Relaxed surfaces of RbHfCuS3 (Cmcm)

Miller indices refer to the conventional cell with roughly a = 3.7 Å, b = 14.7 Å, c = 9.8 Å. A slab's termination, or an adsorbate's site, needn't be the most stable one. Unless it was free, the lattice is the bulk crystal's, which may come from another functional.

A (130) slab (8 Cu, 8 Hf, 8 Rb and 24 S atoms), relaxed in r2SCAN with the first 22 atoms held:
48
Lattice="9.2601 0 0 0 9.774 0 0 0 27.1583" pbc="T T F"
Rb 7.75 7.33 11.41
S 4.958 5.38 11.634
S 1.798 7.33 11.578
S 4.958 9.281 11.634
Hf 2.473 0 12.092
Hf 2.473 4.887 12.092
S 9.249 0.493 12.55
S 9.249 4.394 12.55
S 3.149 2.443 12.606
Rb 6.457 2.443 12.774
Cu 0.921 2.443 13.259
Cu 1.763 7.33 13.899
Rb 5.488 7.33 14.384
S 2.696 5.38 14.608
S 8.795 7.33 14.552
S 2.696 9.281 14.608
Hf 0.211 0 15.066
Hf 0.211 4.887 15.066
S 6.987 0.493 15.524
S 6.987 4.394 15.524
S 0.887 2.443 15.58
Rb 4.195 2.443 15.749
Rb 0.69 7.33 8.305
Cu 6.218 7.33 8.404
S 7.109 5.335 8.569
S 3.989 7.33 8.552
S 7.109 9.326 8.569
S 5.25 2.443 9.228
Hf 4.82 4.932 9.269
Hf 4.82 9.729 9.269
Rb 8.74 2.443 9.367
S 2.276 0.452 9.577
S 2.276 4.435 9.577
Cu 3.138 2.443 10.285
Cu 3.999 7.33 10.876
Cu 7.946 2.443 16.282
Cu 8.807 7.33 16.873
S 0.409 5.339 17.582
S 0.409 9.322 17.582
Rb 3.205 7.33 17.792
Hf 7.125 0.045 17.889
Hf 7.125 4.842 17.889
S 6.694 7.33 17.931
S 4.835 0.448 18.589
S 7.956 2.443 18.607
S 4.835 4.439 18.589
Cu 5.727 2.443 18.755
Rb 1.994 2.443 18.853

A (010) slab (4 Cu, 4 Hf, 4 Rb and 12 S atoms), relaxed in r2SCAN:
24
Lattice="3.7371 0 0 0 9.774 0 0 0 30.8444" pbc="T T F"
Rb 0 7.33 8.366
S 1.869 5.379 10.04
S 1.869 9.282 10.04
S 0 2.443 10.872
Cu 1.869 7.33 11.248
Hf 0 0.047 11.75
Hf 0 4.84 11.75
Cu 1.869 2.443 12.252
S 0 7.33 12.594
S 1.869 0.496 13.442
S 1.869 4.391 13.442
Rb 1.869 7.33 15.308
Rb 0 2.443 15.536
S 0 5.383 17.403
S 0 9.278 17.403
S 1.869 2.443 18.25
Cu 0 7.33 18.592
Hf 1.869 4.934 19.094
Hf 1.869 9.727 19.094
Cu 0 2.443 19.596
S 1.869 7.33 19.972
S 0 0.492 20.805
S 0 4.395 20.805
Rb 1.869 2.443 22.479

A (011) slab (6 Cu, 6 Hf, 6 Rb and 18 S atoms), relaxed in r2SCAN:
36
Lattice="3.7371 0 0 0 17.6872 0 0 0 28.7033" pbc="T T F"
Cu 0 4.36 8.211
S 1.869 5.474 8.545
S 0 2.25 8.935
S 1.869 10.696 9.73
Hf 1.869 3.482 10.146
Rb 0 7.601 10.113
S 1.869 13.979 10.392
Rb 0 16.906 10.422
Hf 0 12.286 10.49
S 0 4.592 11.611
S 1.869 1.403 11.87
Cu 1.869 10.528 12.009
Cu 0 2.532 12.607
S 0 11.717 12.843
S 1.869 8.489 12.97
S 0 16.732 13.805
Rb 1.869 5.11 14.271
Hf 1.869 0.742 14.352
Hf 0 9.586 14.352
Rb 1.869 14.061 14.432
S 0 2.439 14.898
S 1.869 10.682 15.733
S 0 7.454 15.86
Cu 0 16.639 16.096
Cu 1.869 8.643 16.694
S 1.869 0.081 16.833
S 0 14.579 17.092
Hf 0 6.885 18.214
Rb 0 2.265 18.281
S 1.869 5.192 18.311
Rb 0 11.57 18.591
Hf 1.869 15.689 18.558
S 1.869 8.475 18.973
S 0 16.922 19.768
S 1.869 13.697 20.159
Cu 0 14.811 20.492

A (110) slab (6 Cu, 6 Hf, 6 Rb and 18 S atoms), relaxed in r2SCAN:
36
Lattice="7.6038 0 0 0 9.774 0 0 0 26.5077" pbc="T T F"
Rb 2.83 2.443 8.305
S 1.179 5.304 8.29
S 1.179 9.357 8.29
Cu 0.35 7.33 8.438
S 5.976 7.33 9.482
S 7.28 2.443 9.561
Hf 6.992 4.965 9.839
Hf 6.992 9.696 9.839
Rb 2.94 7.33 10.406
S 4.672 0.461 10.98
S 4.672 4.426 10.98
Cu 5.746 2.443 11.337
Cu 6.798 7.33 11.658
S 0.391 5.407 12.014
S 0.391 9.254 12.014
Rb 2.081 2.443 12.102
S 4.946 7.33 13.04
Hf 5.767 0 13.254
Hf 5.767 4.887 13.254
S 6.588 2.443 13.468
Rb 1.849 7.33 14.405
S 3.54 0.52 14.494
S 3.54 4.367 14.494
Cu 4.736 2.443 14.85
Cu 5.789 7.33 15.171
S 6.862 5.348 15.527
S 6.862 9.313 15.527
Rb 0.99 2.443 16.102
Hf 4.542 0.078 16.669
Hf 4.542 4.809 16.669
S 4.254 7.33 16.947
S 5.559 2.443 17.025
Cu 3.581 2.443 18.07
S 2.751 0.417 18.218
S 2.751 4.47 18.218
Rb 1.101 7.33 18.203

A (010) slab (8 Cu, 8 Hf, 8 Rb and 24 S atoms), relaxed in r2SCAN:
48
Lattice="7.4742 0 0 0 9.774 0 0 0 30.8444" pbc="T T F"
Rb 0.046 7.33 8.307
Rb 5.556 2.443 8.519
S 1.874 5.365 10.043
S 5.608 5.37 10.019
S 1.874 9.296 10.043
S 5.608 9.291 10.019
S 0.038 2.443 10.911
S 3.692 2.443 10.931
Cu 1.912 7.33 11.199
Cu 5.569 7.33 11.191
Hf 0.013 0.01 11.749
Hf 0.013 4.877 11.749
Hf 3.728 4.889 11.734
Hf 3.728 9.772 11.734
Cu 1.856 2.443 12.329
Cu 5.61 2.443 12.261
S 3.746 7.33 12.59
S 7.469 7.33 12.556
S 5.605 0.488 13.433
S 5.605 4.399 13.433
S 1.873 0.474 13.458
S 1.873 4.413 13.458
Rb 1.858 7.33 15.314
Rb 5.618 7.33 15.312
Rb 3.747 2.443 15.531
Rb 7.462 2.443 15.532
S 0 5.375 17.412
S 3.733 5.361 17.387
S 0 9.286 17.412
S 3.733 9.3 17.387
S 1.859 2.443 18.255
S 5.611 2.443 18.288
Cu 3.75 7.33 18.515
Cu 7.47 7.33 18.583
Hf 1.878 0.002 19.11
Hf 1.878 4.885 19.11
Hf 5.593 4.897 19.096
Hf 5.593 9.764 19.096
Cu 3.694 2.443 19.646
Cu 0.036 2.443 19.653
S 1.914 7.33 19.914
S 5.568 7.33 19.934
S 3.732 0.478 20.802
S 7.472 0.483 20.825
S 3.732 4.409 20.802
S 7.472 4.404 20.825
Rb 0.05 7.33 22.325
Rb 5.559 2.443 22.537
